Relaxed structures: CoB2SnO6

In CoB2SnO6, one O atom in 18 was replaced by N, F or P. All runs used one cell of 30 atoms, in which the atoms and the lattice relaxed.

CoB2SnO6 (R-3), spin-polarized, relaxed in r2SCAN:
{"group": "R-3", "cell": {"a": 4.727, "c": 14.889}, "sites": [["B", "6c", 0, 0, 0.2486], ["Co", "3a", 0, 0, 0], ["O", "18f", 0.004, 0.2932, 0.2486], ["Sn", "3b", 0, 0, 0.5]]}

CoB2SnO6 (R-3), spin-polarized, relaxed in PBEsol:
{"group": "R-3", "cell": {"a": 4.721, "c": 14.816}, "sites": [["B", "6c", 0, 0, 0.2493], ["Co", "3a", 0, 0, 0], ["O", "18f", 0.0006, 0.2928, 0.7508], ["Sn", "3b", 0, 0, 0.5]]}

CoB2SnO6 (R-3), spin-polarized, relaxed in HSE06:
{"group": "R-3", "cell": {"a": 4.724, "c": 14.971}, "sites": [["B", "6c", 0, 0, 0.2479], ["Co", "3a", 0, 0, 0], ["O", "18f", 0.0059, 0.2936, 0.248], ["Sn", "3b", 0, 0, 0.5]]}

CoB2SnO6 (R-3), spin-polarized, relaxed in r2SCAN0:
{"group": "R-3", "cell": {"a": 4.701, "c": 14.834}, "sites": [["B", "6c", 0, 0, 0.2482], ["Co", "3a", 0, 0, 0], ["O", "18f", 0.0066, 0.7123, 0.2481], ["Sn", "3b", 0, 0, 0.5]]}

N substituting for O in CoB2SnO6 (R-3), 1 in 18, spin-polarized, relaxed in r2SCAN:
30
Lattice="2.3686 -1.3315 -4.9556 -4.7219 2.7428 -4.9703 0.0141 8.173 -0.0438" pbc="T T T"
B -2.373 6.827 -8.716
Sn -2.348 4.128 -7.444
O 0.701 4.301 -6.252
O -1.639 8.388 -6.268
O -3.719 9.559 -6.294
B -2.354 1.395 -6.237
O 1.002 1.376 -6.247
O -1.678 2.596 -6.233
O -4.005 4.291 -6.225
O -1.37 5.502 -6.219
B 0.013 5.496 -6.229
O -4.035 6.676 -6.239
O 0.709 6.68 -6.236
Co 0.007 2.742 -4.985
Co -4.696 10.906 -5.008
Co -2.399 6.937 -4.92
O -0.656 6.999 -3.76
N -3.298 8.14 -3.816
B 0.024 0.024 -3.712
O 1.399 0.021 -3.697
O -0.658 1.212 -3.706
O -3.03 2.902 -3.71
O 1.656 2.894 -3.686
B -2.359 4.1 -3.72
O -0.982 4.12 -3.728
O -3.06 5.284 -3.717
O 1.659 5.276 -3.74
Sn -2.343 9.512 -2.551
Sn 0.003 5.46 -2.512
B 0.009 2.726 -1.271

N substituting for O in CoB2SnO6 (R-3), 1 in 18, spin-polarized, relaxed in PBEsol:
30
Lattice="2.3529 -1.2787 -4.8992 -4.6794 2.7483 -4.939 0.0542 8.1483 -0.1046" pbc="T T T"
B -2.294 6.821 -8.73
Sn -2.32 4.166 -7.39
O -1.587 8.392 -6.272
O -3.653 9.602 -6.306
B -2.322 1.433 -6.178
O 0.996 1.454 -6.206
O -1.633 2.634 -6.176
O -3.971 4.296 -6.166
O 0.692 4.341 -6.207
B 0.033 5.554 -6.168
O -3.965 6.694 -6.163
O 0.759 6.721 -6.207
O -1.362 5.58 -6.124
Co 0.028 2.773 -4.963
Co -4.607 10.874 -5.029
Co -2.329 6.893 -4.941
N -3.206 8.078 -3.913
O -0.657 7.009 -3.794
B 0.018 0.043 -3.708
O 1.397 0.015 -3.674
O -0.625 1.255 -3.707
O -3.015 2.914 -3.705
O 1.641 2.909 -3.684
B -2.326 4.105 -3.713
O -0.944 4.109 -3.727
O -3.011 5.301 -3.707
O 1.717 5.287 -3.75
Sn -2.286 9.466 -2.634
Sn 0.037 5.463 -2.522
B 0.019 2.741 -1.247

N substituting for O in CoB2SnO6 (R-3), 1 in 18, spin-polarized, relaxed in HSE06:
30
Lattice="2.3672 -1.3439 -4.9884 -4.7336 2.7371 -5.0017 0.0068 8.1739 -0.0274" pbc="T T T"
B -2.405 6.819 -8.749
Sn -2.361 4.105 -7.489
B -2.364 1.381 -6.279
O 1 1.355 -6.285
O -1.7 2.584 -6.273
O -4.014 4.292 -6.273
O 0.703 4.29 -6.288
O -1.369 5.477 -6.299
B 0.008 5.476 -6.278
O -4.064 6.67 -6.294
O 0.689 6.667 -6.264
O -1.648 8.384 -6.299
O -3.733 9.531 -6.309
Co -4.725 2.737 -4.997
Co -0.004 2.731 -5.008
Co -2.396 6.908 -4.972
O 1.644 5.266 -3.751
N -3.318 8.164 -3.821
B 0.017 0.016 -3.713
O 1.39 0.023 -3.705
O -0.673 1.199 -3.715
O -3.031 2.894 -3.722
O 1.667 2.886 -3.691
B -2.369 4.096 -3.729
O -0.994 4.126 -3.739
O -3.076 5.273 -3.725
O -0.66 6.993 -3.74
Sn -0.007 5.457 -2.517
Sn -2.35 9.519 -2.533
B 0.006 2.727 -1.291

N substituting for O in CoB2SnO6 (R-3), 1 in 18, spin-polarized, relaxed in r2SCAN0:
30
Lattice="2.3579 -1.3467 -4.95 -4.715 2.7215 -4.9573 0.0038 8.1431 -0.0155" pbc="T T T"
B -2.407 6.787 -8.67
Sn -2.353 4.077 -7.426
O -1.361 5.442 -6.255
O 0.995 1.337 -6.224
B -2.353 1.368 -6.222
O -1.696 2.57 -6.216
O -3.994 4.269 -6.214
O 0.704 4.265 -6.226
B 0.009 5.445 -6.219
O -4.051 6.638 -6.242
O 0.682 6.636 -6.201
O -1.639 8.348 -6.241
O -3.721 9.48 -6.235
Co -4.706 2.724 -4.952
Co -0.006 2.716 -4.96
Co -2.373 6.851 -4.948
N -3.312 8.144 -3.773
B 0.014 0.011 -3.68
O 1.383 0.021 -3.674
O -0.675 1.19 -3.678
O -3.017 2.875 -3.688
O 1.661 2.868 -3.658
B -2.362 4.076 -3.696
O -0.992 4.11 -3.703
O -3.07 5.246 -3.69
O 1.622 5.242 -3.723
O -0.659 6.961 -3.691
Sn -0.009 5.434 -2.487
Sn -2.34 9.487 -2.491
B 0.007 2.715 -1.273

F substituting for O in CoB2SnO6 (R-3), 1 in 18, spin-polarized, relaxed in r2SCAN:
30
Lattice="2.3765 -1.437 -5.0419 -4.7323 2.687 -4.9812 0.0057 8.258 0.1018" pbc="T T T"
B -2.49 6.776 -8.682
Sn -2.359 3.984 -7.495
Sn 0.112 0.034 -7.405
O -1.347 5.39 -6.373
O -1.688 2.474 -6.274
O -4.003 4.246 -6.267
B 0.02 5.421 -6.289
O 0.681 6.635 -6.25
O 1.063 1.328 -6.201
O 0.732 4.247 -6.238
O -3.999 6.643 -6.232
O -1.619 8.347 -6.237
O -3.717 9.482 -6.16
B -2.346 9.526 -6.194
Co -4.725 2.701 -4.984
Co -0.027 2.707 -4.97
Co -2.273 6.721 -5.043
O 1.339 -0.021 -3.707
O -0.762 1.128 -3.705
O -3.02 2.864 -3.663
O 1.709 2.868 -3.723
B -2.362 4.084 -3.671
O -3.082 5.255 -3.686
O 1.644 5.281 -3.671
F -3.44 8.273 -3.651
O -0.986 4.113 -3.648
O -0.694 7.002 -3.641
B -0.029 8.208 -3.608
Sn -0.013 5.487 -2.421
B 0.067 2.76 -1.222

F substituting for O in CoB2SnO6 (R-3), 1 in 18, spin-polarized, relaxed in PBEsol:
30
Lattice="2.3722 -1.4388 -5.027 -4.7186 2.6776 -4.9604 0.0011 8.2349 0.1088" pbc="T T T"
B -2.486 6.75 -8.664
Sn -2.353 3.966 -7.467
Sn 0.119 0.035 -7.374
O -1.346 5.396 -6.336
O 1.057 1.346 -6.16
O -1.655 2.458 -6.24
O -4.007 4.21 -6.225
O 0.715 4.207 -6.201
B 0.027 5.4 -6.245
O -3.959 6.616 -6.186
O 0.714 6.604 -6.198
O -1.633 8.299 -6.183
O -3.718 9.477 -6.116
B -2.343 9.494 -6.145
Co -4.711 2.689 -4.961
Co -2.259 6.692 -5.028
Co -0.029 2.694 -4.946
O 1.345 -0.052 -3.711
O -0.738 1.145 -3.707
O -3.047 2.863 -3.667
O 1.665 2.857 -3.711
B -2.362 4.074 -3.675
O -3.061 5.264 -3.689
O 1.649 5.28 -3.668
F -3.437 8.219 -3.663
O -0.982 4.075 -3.644
O -0.725 6.985 -3.638
B -0.033 8.183 -3.606
Sn -0.015 5.469 -2.409
B 0.069 2.75 -1.196

F substituting for O in CoB2SnO6 (R-3), 1 in 18, spin-polarized, relaxed in r2SCAN0:
30
Lattice="2.3529 -1.4067 -5.0155 -4.7147 2.6821 -4.9838 0.0113 8.1968 0.0716" pbc="T T T"
B -2.484 6.76 -8.681
Sn -2.346 3.997 -7.485
Sn 0.083 0.038 -7.389
O -1.334 5.375 -6.428
O -3.997 4.229 -6.268
B 0.007 5.408 -6.284
O -4.016 6.608 -6.324
O -1.618 8.333 -6.305
O 1.025 1.324 -6.184
O -1.7 2.5 -6.242
O 0.728 4.241 -6.202
O 0.67 6.621 -6.225
O -3.708 9.444 -6.162
B -2.338 9.486 -6.21
Co -4.703 2.694 -4.989
Co -0.032 2.707 -4.966
Co -2.278 6.695 -5.024
O 1.351 0.004 -3.706
O -0.748 1.136 -3.686
O -2.997 2.819 -3.697
O 1.702 2.859 -3.74
B -2.359 4.048 -3.689
O -0.986 4.084 -3.673
O -3.084 5.187 -3.66
O 1.617 5.259 -3.701
O -0.662 6.968 -3.574
F -3.432 8.245 -3.631
B -0.011 8.155 -3.605
Sn -0.02 5.452 -2.431
B 0.052 2.748 -1.248

P substituting for O in CoB2SnO6 (R-3), 1 in 18, spin-polarized, relaxed in r2SCAN:
30
Lattice="2.4484 -1.4047 -5.0815 -4.7426 2.6903 -4.975 0.0437 8.2668 0.066" pbc="T T T"
Co -2.261 1.274 -10.009
B -2.578 6.746 -8.777
Sn -2.321 4.043 -7.503
B -2.311 1.307 -6.341
O 1.148 1.323 -6.292
O -1.646 2.527 -6.277
O 0.799 4.257 -6.28
O -1.262 5.447 -6.309
O -3.996 6.634 -6.256
O -1.529 8.421 -6.309
O -3.658 9.583 -6.298
O -3.954 4.244 -6.216
B 0.126 5.464 -6.245
O 0.829 6.647 -6.163
Co -2.213 6.768 -5.087
Co -0.009 2.696 -5.013
P -3.192 8.185 -3.974
O 1.467 -0.033 -3.761
B 0.082 -0.02 -3.746
O -0.569 1.19 -3.698
O 1.548 2.849 -3.694
O -3.041 2.934 -3.671
B -2.387 4.14 -3.683
O -1.009 4.171 -3.698
O -3.106 5.317 -3.666
O 1.591 5.278 -3.726
O -0.583 7.056 -3.693
Sn -2.259 1.401 -2.403
Sn -0.008 5.507 -2.448
B 0.086 2.741 -1.241

P substituting for O in CoB2SnO6 (R-3), 1 in 18, spin-polarized, relaxed in PBEsol:
30
Lattice="2.4558 -1.4109 -5.0664 -4.7124 2.6838 -4.9337 0.0368 8.2547 0.076" pbc="T T T"
Co -2.176 9.493 -9.866
B -2.551 6.735 -8.727
Sn -2.293 4.026 -7.455
B -2.284 1.296 -6.287
O 1.162 1.331 -6.255
O -1.247 5.454 -6.263
O -3.642 9.591 -6.262
O -1.6 2.51 -6.222
O -3.933 4.211 -6.155
O 0.798 4.221 -6.238
B 0.142 5.444 -6.198
O -3.937 6.614 -6.176
O -1.521 8.384 -6.247
O 0.87 6.616 -6.114
Co 0.013 2.681 -4.983
Co -2.199 6.761 -5.033
P -3.178 8.204 -3.982
O 1.475 -0.059 -3.769
B 0.087 -0.027 -3.753
O -0.55 1.194 -3.692
O 1.531 2.847 -3.678
B -2.375 4.136 -3.664
O -0.993 4.141 -3.683
O 1.601 5.283 -3.703
O -0.606 7.041 -3.7
O -3.05 2.936 -3.641
O -3.074 5.329 -3.645
Sn -2.244 1.39 -2.376
Sn -0.012 5.492 -2.428
B 0.096 2.729 -1.211
